Relaxed surfaces of Cr5Si3 (I4/mcm)

Miller indices refer to the conventional cell with roughly a = 9.1 Å, c = 4.6 Å. A slab's termination, or an adsorbate's site, needn't be the most stable one. Unless it was free, the lattice is the bulk crystal's, which may come from another functional.

A (100) slab (30 Cr and 18 Si atoms), relaxed in r2SCAN:
48
Lattice="4.6369 0 0 0 9.2226 0 0 0 28.3153" pbc="T T F"
Cr 2.318 0.736 7.242
Cr 0 8.487 7.242
Si 0 1.605 8.034
Si 2.318 7.618 8.033
Cr 2.318 2.463 8.888
Cr 0 6.76 8.888
Si 1.159 4.611 9.358
Si 3.478 4.611 9.358
Cr 1.159 0 9.627
Cr 3.478 0 9.627
Cr 0 2.581 10.294
Cr 2.318 6.641 10.294
Si 2.318 1.538 11.116
Si 0 7.685 11.116
Cr 2.318 3.944 11.624
Cr 0 5.278 11.624
Cr 0 0.714 12.067
Cr 2.318 8.508 12.067
Si 0 3.08 12.667
Si 2.318 6.143 12.667
Cr 2.318 2.055 13.443
Cr 0 7.167 13.443
Si 1.159 0 14.158
Si 3.478 0 14.158
Cr 1.159 4.611 14.158
Cr 3.478 4.611 14.158
Cr 0 2.055 14.872
Cr 2.318 7.167 14.872
Si 2.318 3.08 15.649
Si 0 6.143 15.648
Cr 2.318 0.714 16.249
Cr 0 8.508 16.249
Cr 0 3.945 16.691
Cr 2.318 5.278 16.691
Si 0 1.538 17.199
Si 2.318 7.685 17.199
Cr 2.318 2.581 18.022
Cr 0 6.641 18.021
Cr 1.159 0 18.689
Cr 3.478 0 18.689
Si 1.159 4.611 18.957
Si 3.478 4.611 18.957
Cr 0 2.462 19.428
Cr 2.318 6.76 19.427
Si 2.318 1.604 20.282
Si 0 7.618 20.282
Cr 0 0.736 21.073
Cr 2.318 8.486 21.073

A (110) slab (40 Cr and 24 Si atoms, net moment 0.9 μB), relaxed in r2SCAN:
64
Lattice="6.8872 0 0 -3.1219 8.7326 0 0 0 27.2497" pbc="T T F"
Si -0.394 1.117 7.006
Si -1.156 3.279 7.015
Si 3.088 1.116 8.129
Cr 1.111 2.855 8.114
Cr 3.516 3.689 8.075
Si 1.557 5.463 8.051
Cr -0.388 7.245 8.074
Cr 1.961 8.111 8.071
Cr 0.929 0.335 9.034
Cr -0.615 4.702 9.033
Cr 5.234 1.872 9.1
Cr 3.653 6.23 9.105
Cr 1.142 6.545 10.346
Si -1.258 6.936 10.344
Cr 3.474 0.028 10.365
Cr 2.703 2.186 10.368
Si 0.299 2.569 10.389
Si 4.302 3.994 10.392
Cr 1.915 4.388 10.352
Si 2.734 8.37 10.396
Cr 0.971 0.34 11.635
Cr -0.596 4.719 11.634
Cr 5.285 1.89 11.672
Cr 3.728 6.257 11.665
Si 3.134 1.121 12.504
Si 1.574 5.487 12.497
Cr 1.157 2.878 12.638
Cr -0.406 7.24 12.622
Cr 3.542 3.733 12.704
Cr 1.98 8.089 12.705
Si -0.322 1.112 13.625
Si -1.103 3.303 13.625
Si -1.882 5.48 13.625
Si -2.665 7.668 13.625
Cr 1.92 0.682 14.546
Cr 0.36 5.059 14.545
Cr 4.306 1.538 14.612
Cr 2.747 5.908 14.628
Si 2.329 3.295 14.746
Si 0.767 7.66 14.753
Cr 0.178 2.525 15.577
Cr 4.492 4.075 15.615
Cr -1.387 6.89 15.585
Cr 2.937 8.429 15.616
Cr 3.548 0.028 16.898
Si 1.161 0.421 16.858
Si 5.164 1.846 16.86
Cr 2.759 2.229 16.882
Cr 1.988 4.387 16.884
Si -0.393 4.778 16.853
Si 3.599 6.212 16.905
Cr 1.199 6.603 16.904
Cr 0.228 2.543 18.15
Cr -1.312 6.918 18.145
Cr 4.534 4.08 18.216
Cr 2.956 8.446 18.217
Cr 4.352 1.56 19.135
Si 2.375 3.299 19.12
Cr 1.947 0.727 19.175
Cr 0.38 5.037 19.179
Cr 2.729 5.903 19.175
Si 0.784 7.685 19.199
Si -0.269 1.136 20.235
Si -1.03 3.298 20.243

A (101) slab (30 Cr and 18 Si atoms, net moment 5.9 μB), relaxed in r2SCAN:
48
Lattice="6.8872 0 0 0.7122 6.8503 0 0 0 26.0201" pbc="T T F"
Cr 1.321 3.975 7.305
Si 5.314 0.586 7.548
Si 1.931 1.604 7.556
Cr 5.797 5.043 7.616
Cr 4.107 2.763 7.859
Cr 1.342 6.473 8.015
Si 3.357 5.058 8.155
Cr 6.538 2.451 8.551
Cr 3.382 0.279 9.123
Si 7.272 4.592 9.586
Cr 2.431 3.176 9.764
Si 1.185 1.075 9.873
Cr 5.84 0.004 10.032
Cr 4.934 4.462 9.969
Si 4.607 2.064 10.317
Cr 2.404 5.568 10.588
Cr 6.781 2.657 11.265
Si 4.555 6.177 11.617
Cr 2.607 1.418 11.864
Cr 4.188 3.792 11.946
Si 0.388 0.349 11.951
Cr 6.692 5.07 12.082
Si 1.801 3.665 12.348
Cr 5.034 1.102 12.707
Cr 2.566 5.748 13.313
Si 5.798 3.185 13.672
Cr 0.907 1.781 13.938
Cr 3.411 3.058 14.074
Si 7.211 6.502 14.069
Cr 4.992 5.432 14.156
Si 3.044 0.673 14.403
Cr 0.819 4.194 14.755
Cr 5.196 1.282 15.432
Si 2.992 4.786 15.703
Cr 1.759 6.846 15.988
Cr 2.665 2.388 16.051
Si 6.414 5.775 16.147
Cr 5.169 3.674 16.256
Si 0.327 2.258 16.434
Cr 4.218 6.571 16.897
Cr 1.061 4.4 17.469
Si 4.242 1.793 17.865
Cr 6.258 0.377 18.005
Cr 3.492 4.087 18.162
Cr 1.802 1.808 18.404
Si 5.668 5.246 18.464
Si 2.285 6.264 18.472
Cr 6.279 2.876 18.715

A (211) slab (40 Cr and 24 Si atoms, net moment 4.7 μB), relaxed in r2SCAN:
64
Lattice="6.8872 0 0 -2.2731 9.2341 0 0 0 26.4908" pbc="T T F"
Si 3.047 4.78 7.16
Cr 0.872 3.611 7.305
Si 5.755 2.149 7.603
Si -1.038 6.893 7.591
Cr 3.343 2.33 7.685
Cr 5.2 4.571 8.254
Cr 1.156 5.982 8.332
Cr 0.345 8.907 8.434
Cr 3.526 6.527 8.874
Cr 5.018 0.316 9.033
Cr 0.852 1.684 8.958
Si -1.954 8.489 9.079
Cr 2.671 3.867 9.466
Si 0.264 4.151 9.755
Si 3.052 1.592 10.142
Cr 5.211 2.718 10.095
Cr -0.631 6.576 10.213
Si 1.595 7.696 10.211
Si 4.329 5.148 10.71
Si 6.52 0.743 10.926
Cr 1.924 5.409 10.959
Cr 3.745 7.633 11.33
Cr -0.417 8.976 11.283
Cr 1.06 2.657 11.517
Cr 4.249 0.422 11.905
Cr 3.456 3.326 12.09
Cr -0.655 4.719 12.097
Si 5.715 2.318 12.457
Cr 1.125 6.964 12.501
Si -1.277 7.201 12.76
Si 1.487 4.674 13.229
Cr 3.641 5.817 13.152
Cr 0.125 0.4 13.339
Si 2.278 1.543 13.262
Si 2.769 8.25 13.731
Si 4.938 3.899 14.034
Cr 0.367 8.487 13.99
Cr 4.42 1.498 14.394
Cr 0.31 2.891 14.401
Cr -0.484 5.795 14.586
Cr 2.705 3.56 14.974
Cr 1.909 6.475 15.208
Cr 4.634 7.818 15.161
Cr 1.842 0.808 15.532
Si 4.132 5.474 15.565
Si 6.323 1.069 15.781
Si 0.713 4.625 16.349
Si -0.103 7.755 16.28
Cr 2.123 8.875 16.278
Cr 5.442 3.499 16.396
Si 3.501 2.066 16.736
Cr 1.095 2.35 17.025
Si 3.446 6.962 17.412
Cr 2.914 4.532 17.533
Cr -1.253 5.901 17.458
Cr -2.033 8.924 17.617
Cr 1.147 6.544 18.057
Cr 2.61 0.235 18.158
Cr 5.452 1.646 18.237
Cr 0.422 3.887 18.806
Si 4.897 4.068 18.888
Si 2.53 8.558 18.9
Cr 2.894 2.606 19.186
Si 0.718 1.437 19.33

A (001) slab (50 Cr and 30 Si atoms, net moment 2.9 μB), relaxed in r2SCAN:
80
Lattice="9.1201 0 0 0 9.2226 0 0 0 25.8724" pbc="T T F"
Cr 0 4.611 6.983
Si 4.56 4.611 7.045
Si 3.069 1.548 8.199
Si 6.051 7.675 8.199
Cr 5.246 2.614 8.345
Si 7.625 3.049 8.267
Cr 2.508 3.943 8.276
Cr 6.612 5.28 8.276
Si 1.495 6.174 8.267
Cr 3.874 6.608 8.345
Cr 6.984 0.683 8.411
Cr 0.723 2.088 8.385
Cr 8.397 7.135 8.385
Cr 2.136 8.539 8.411
Cr 4.56 0 9.263
Si 0 0 9.362
Si 4.56 4.611 9.444
Cr 0 4.611 9.462
Cr 2.076 0.718 10.62
Cr 8.394 2.094 10.596
Cr 3.848 2.549 10.615
Si 1.522 3.106 10.641
Cr 6.634 3.872 10.608
Cr 2.487 5.35 10.608
Si 7.598 6.117 10.641
Cr 5.272 6.674 10.615
Cr 0.726 7.129 10.596
Cr 7.044 8.505 10.62
Si 5.994 1.506 10.662
Si 3.126 7.716 10.662
Cr 0 4.611 11.747
Si 0 0 11.768
Cr 4.56 0 11.821
Si 4.56 4.611 11.777
Cr 7.035 0.716 12.936
Si 3.096 1.558 12.936
Cr 0.731 2.036 12.936
Cr 5.318 2.589 12.936
Si 7.66 3.085 12.936
Cr 2.488 3.926 12.936
Cr 6.632 5.297 12.936
Si 1.46 6.137 12.936
Cr 3.802 6.634 12.936
Cr 8.389 7.187 12.936
Si 6.024 7.664 12.936
Cr 2.085 8.507 12.936
Si 0 0 14.104
Cr 4.56 0 14.052
Cr 0 4.611 14.125
Si 4.56 4.611 14.095
Si 5.994 1.506 15.211
Si 1.522 3.106 15.231
Si 7.598 6.117 15.231
Si 3.126 7.716 15.211
Cr 2.076 0.718 15.252
Cr 8.394 2.094 15.276
Cr 3.848 2.549 15.258
Cr 6.634 3.872 15.264
Cr 2.487 5.35 15.264
Cr 5.272 6.674 15.258
Cr 0.726 7.129 15.276
Cr 7.044 8.505 15.252
Cr 0 4.611 16.411
Si 4.56 4.611 16.428
Si 0 0 16.51
Cr 4.56 0 16.609
Cr 6.984 0.683 17.461
Cr 0.723 2.088 17.487
Cr 5.246 2.614 17.527
Cr 3.874 6.608 17.527
Cr 8.397 7.135 17.487
Cr 2.136 8.539 17.461
Si 7.625 3.049 17.605
Cr 2.508 3.943 17.597
Cr 6.612 5.28 17.597
Si 1.495 6.174 17.605
Si 3.069 1.548 17.674
Si 6.051 7.675 17.674
Si 4.56 4.611 18.828
Cr 0 4.611 18.889

A (112) slab (50 Cr and 30 Si atoms, net moment 1.8 μB), relaxed in r2SCAN:
80
Lattice="6.8872 0 0 -0.1366 12.9697 0 0 0 25.1957" pbc="T T F"
Cr 4.08 3.157 7.03
Si 1.665 3.294 7.579
Cr 1.581 8.387 7.711
Cr 1.372 11.055 7.65
Si 0.175 0.132 7.905
Cr 2.523 0.971 7.934
Cr 2.485 5.531 7.942
Si 0.184 6.346 7.946
Si 3.823 7.549 8.111
Si 3.692 11.872 8.108
Cr 4.946 5.469 8.722
Cr 4.96 0.938 8.776
Si 5.779 3.21 8.959
Cr 5.964 8.39 8.976
Cr 5.831 11.025 9.017
Cr 3.428 9.697 9.127
Cr 3.391 3.24 9.362
Cr 0.879 1.978 9.617
Cr 0.842 4.502 9.635
Si 0.954 9.735 9.778
Cr 1.704 12.034 9.947
Cr 1.773 7.42 9.973
Si 6.507 0.007 10.389
Si 6.456 6.458 10.371
Si 3.032 1.131 10.485
Si 3 5.379 10.476
Cr 4.216 7.432 10.821
Cr 4.108 12.007 10.837
Si 4.935 9.712 11.144
Cr 5.215 1.965 11.209
Cr 5.159 4.492 11.189
Cr 2.622 3.244 11.487
Cr 2.555 9.725 11.552
Cr 0.058 8.452 11.819
Cr -0.038 11.018 11.811
Si 0.253 3.255 11.891
Cr 1.043 0.963 12.147
Cr 1.006 5.553 12.168
Si 5.658 6.475 12.589
Si 2.242 7.573 12.594
Si 2.099 11.857 12.601
Si 5.571 12.955 12.607
Cr 3.472 0.907 13.028
Cr 3.435 5.497 13.049
Si 4.224 3.205 13.305
Cr 4.379 8.412 13.385
Cr 4.283 10.978 13.377
Cr 1.786 9.705 13.644
Cr 1.855 3.216 13.708
Cr 6.206 1.969 14.007
Cr 6.15 4.495 13.987
Si 6.293 9.718 14.052
Cr 0.233 7.423 14.358
Cr 0.125 11.998 14.374
Si 1.478 1.081 14.72
Si 1.445 5.329 14.71
Si 4.908 0.002 14.825
Si 4.858 6.453 14.807
Cr 2.637 7.396 15.248
Cr 2.568 12.01 15.223
Si 3.387 9.695 15.418
Cr 3.635 1.959 15.561
Cr 3.598 4.482 15.579
Cr 1.087 3.221 15.833
Cr 0.913 9.733 16.069
Si 5.586 3.25 16.237
Cr 5.397 8.405 16.179
Cr 5.264 11.04 16.219
Cr 6.405 5.522 16.42
Cr 6.419 0.991 16.474
Si 0.649 7.558 17.088
Si 0.518 11.881 17.084
Si 4.294 0.114 17.25
Cr 1.992 0.929 17.253
Cr 1.954 5.489 17.262
Si 4.302 6.328 17.29
Cr 2.969 8.375 17.546
Cr 2.76 11.043 17.485
Si 2.812 3.166 17.616
Cr 0.397 3.303 18.166

A (321) slab (50 Cr and 30 Si atoms, net moment 1.3 μB), relaxed in r2SCAN:
80
Lattice="6.8872 0 0 3.0531 12.7177 0 0 0 24.6124" pbc="T T F"
Si 5.809 6.011 7.007
Si 3.016 3.814 7.148
Si 1.784 0.279 7.265
Cr 5.293 10.456 7.326
Cr 7.202 12.511 7.312
Cr 7.212 8.102 7.378
Cr 0.924 2.69 7.575
Cr 2.683 9.018 7.834
Si 4.881 8.015 7.94
Si 5.781 1.42 8.039
Cr 8.001 5.328 7.956
Cr 2.936 11.691 8.196
Cr 5.223 3.949 8.252
Cr 3.516 5.997 8.322
Si 7.603 10.472 8.324
Cr 3.441 1.668 8.361
Si 8.472 7.423 9.366
Si 4.235 9.875 9.484
Cr 0.889 1.3 9.603
Cr 2.676 3.582 9.58
Cr 6.233 6.396 9.627
Cr 5.676 11.931 9.554
Si 7.166 3.901 9.779
Cr 8.079 12.659 9.976
Cr 6.474 9.008 10.098
Cr 5.209 2.587 10.405
Si 4.316 5.132 10.459
Cr 3.734 7.693 10.461
Cr 8.799 9.786 10.522
Cr 1.925 5.399 10.643
Si 3.43 11.779 10.623
Si 3.043 1.53 10.786
Si 6.912 11.232 11.609
Si 6.505 0.943 11.752
Cr 8.013 7.325 11.77
Cr 1.066 2.914 11.867
Cr 6.202 5.04 11.909
Si 5.616 7.595 11.945
Cr 4.76 10.099 11.931
Cr 1.868 0.048 12.349
Cr 3.458 3.708 12.263
Cr 4.26 0.842 12.746
Cr 3.619 6.374 12.681
Si 2.764 8.879 12.667
Cr 9.065 11.433 12.703
Cr 7.253 9.149 12.842
Si 5.709 2.813 12.86
Si 1.467 5.242 13.004
Si 2.283 2.226 13.826
Si 4.949 4.695 13.989
Cr 6.455 11.075 13.97
Cr 6.467 6.688 14.09
Cr 7.005 1.169 14.208
Cr 4.646 8.781 14.152
Si 4.063 11.341 14.154
Cr 1.906 7.466 14.515
Cr 7.188 3.815 14.637
Si 8.1 12.572 14.833
Cr 2.65 0.174 15.033
Cr 4.438 2.456 15.01
Cr 9.034 10.078 14.986
Cr 2.703 4.543 15.059
Si 4.144 6.599 15.128
Si 6.794 9.051 15.246
Cr 1.885 2.088 16.251
Si 7.663 6.002 16.288
Cr 4.863 10.476 16.29
Cr 5.443 4.782 16.416
Cr 3.156 12.525 16.36
Si 6.433 2.336 16.574
Si 3.498 8.459 16.672
Cr 7.266 11.146 16.656
Cr 5.696 7.456 16.779
Cr 4.402 1.066 17.038
Cr 8.055 8.372 17.234
Si 3.543 3.477 17.348
Cr 1.177 3.963 17.3
Cr 3.087 6.018 17.286
Si 5.363 12.659 17.464
Si 2.57 10.463 17.605
